Relaxed structures: C2/c YNbO4(010) on C2/c LuNbO4(010)

1 cell of YNbO4(010) on 1 of LuNbO4(010), with [001] along [001]; the film is strained by −0.9% and −2.4% in the plane and +1.4% along its normal. The learned potential PET-MAD placed the film on the substrate, for up to three pairs of terminations. DFT then relaxed up to 6 Å on each side of the interface, with the rest of the substrate held and the rest of the film rigid, and the same atoms of each slab alone.

The interface (8 Lu, 16 Nb, 64 O and 8 Y atoms), relaxed in r2SCAN+rVV10:
96
Lattice="5.0189 0 0 0.3461 5.1506 0 0 0 56" pbc="T T F"
O 2.729 1.109 6.571
O 5.15 4.057 6.575
Nb 3.762 0.005 7.603
Lu 1.424 2.579 7.57
O 4.988 1.246 8.447
O 2.89 3.906 8.441
O 2.425 1.306 9.243
O 0.434 3.845 9.247
Nb 1.255 0.002 10.023
Lu 3.938 2.576 10.258
O 5.065 0.864 11.137
O 2.81 4.286 11.135
O 2.639 1.707 11.979
O 5.235 3.443 11.979
Lu 3.764 0 12.889
Nb 1.428 2.575 13.087
O 0.281 1.284 13.923
O 2.575 3.867 13.923
O 2.79 1.284 14.604
O 5.084 3.867 14.604
Nb 3.937 2.575 15.441
Lu 1.255 0 15.638
O 0.13 1.707 16.549
O 2.726 3.443 16.549
O 2.553 0.868 17.334
O 0.303 4.283 17.334
Lu 1.428 2.575 18.244
Nb 3.764 0 18.442
O 4.911 1.291 19.278
O 2.963 3.86 19.278
O 2.402 1.291 19.959
O 0.454 3.86 19.959
Nb 1.255 0 20.796
Lu 3.937 2.575 20.993
O 5.062 0.868 21.904
O 2.812 4.283 21.904
O 2.642 1.707 22.685
O 5.232 3.443 22.685
Lu 3.764 0 23.599
Nb 1.427 2.575 23.788
O 0.28 1.286 24.629
O 2.575 3.863 24.629
O 2.787 1.276 25.311
O 5.086 3.874 25.311
Nb 3.937 2.575 26.134
Lu 1.254 -0.001 26.348
O 0.117 1.703 27.246
O 2.737 3.446 27.246
O 2.559 0.834 28.066
O 0.295 4.315 28.066
Y 1.427 2.575 28.994
Nb 4.109 5.15 29.201
O 4.889 1.27 30.066
O 2.984 3.879 30.066
O 2.381 1.283 30.758
O 0.473 3.866 30.758
Nb 1.6 5.15 31.603
Y 3.936 2.574 31.839
O 0.062 0.834 32.747
O 2.791 4.315 32.747
O 2.617 1.742 33.615
O 0.237 3.406 33.614
Y 4.109 5.15 34.52
Nb 1.427 2.574 34.761
O 0.287 1.298 35.604
O 2.567 3.851 35.604
O 2.796 1.298 36.297
O 5.076 3.85 36.296
Nb 3.936 2.574 37.14
Y 1.599 5.149 37.381
O 5.126 1.743 38.286
O 2.746 3.407 38.286
O 2.573 0.831 39.154
O 5.299 4.318 39.154
Y 1.427 2.574 40.059
Nb 4.109 5.15 40.3
O 4.903 1.275 41.143
O 2.97 3.873 41.143
O 2.394 1.275 41.835
O 0.46 3.873 41.836
Nb 1.6 5.15 42.679
Y 3.936 2.574 42.92
O 0.064 0.831 43.825
O 2.79 4.318 43.825
O 2.628 1.742 44.721
O 5.245 3.407 44.718
Y 3.764 0 45.605
Nb 1.426 2.576 45.852
O 0.28 1.28 46.657
O 2.578 3.867 46.658
O 2.744 1.329 47.45
O 5.136 3.818 47.444
Nb 3.937 2.577 48.298
Y 1.254 0 48.38
O 4.961 1.513 49.372
O 2.92 3.648 49.373

The strained slab of C2/c YNbO4(010) alone (8 Nb, 32 O and 8 Y atoms), relaxed in r2SCAN+rVV10:
48
Lattice="5.0189 0 0 0.3461 5.1506 0 0 0 34.56" pbc="T T F"
O 2.742 1.06 6.638
O 5.127 4.09 6.638
Y 1.424 2.574 7.608
Nb 4.107 5.15 7.715
O 4.968 1.247 8.56
O 2.9 3.901 8.559
O 2.408 1.288 9.344
O 0.44 3.858 9.345
Nb 1.596 5.15 10.149
Y 3.933 2.574 10.392
O 0.056 0.837 11.286
O 2.79 4.31 11.286
O 2.612 1.742 12.175
O 0.232 3.406 12.174
Y 4.105 5.149 13.08
Nb 1.422 2.574 13.321
O 0.283 1.297 14.164
O 2.562 3.85 14.164
O 2.792 1.297 14.857
O 5.072 3.85 14.856
Nb 3.932 2.574 15.7
Y 1.595 5.149 15.941
O 5.122 1.742 16.846
O 2.742 3.406 16.846
O 2.569 0.831 17.713
O 5.295 4.317 17.714
Y 1.422 2.574 18.619
Nb 4.105 5.149 18.86
O 4.899 1.275 19.703
O 2.965 3.872 19.703
O 2.389 1.274 20.395
O 0.456 3.873 20.396
Nb 1.595 5.149 21.239
Y 3.932 2.574 21.48
O 0.059 0.831 22.386
O 2.785 4.317 22.385
O 2.623 1.742 23.281
O 5.241 3.406 23.278
Y 4.106 5.15 24.165
Nb 1.422 2.575 24.412
O 0.276 1.279 25.217
O 2.574 3.867 25.218
O 2.739 1.329 26.01
O 5.131 3.817 26.004
Nb 3.932 2.576 26.858
Y 1.596 5.15 26.94
O 4.956 1.512 27.932
O 2.915 3.648 27.933
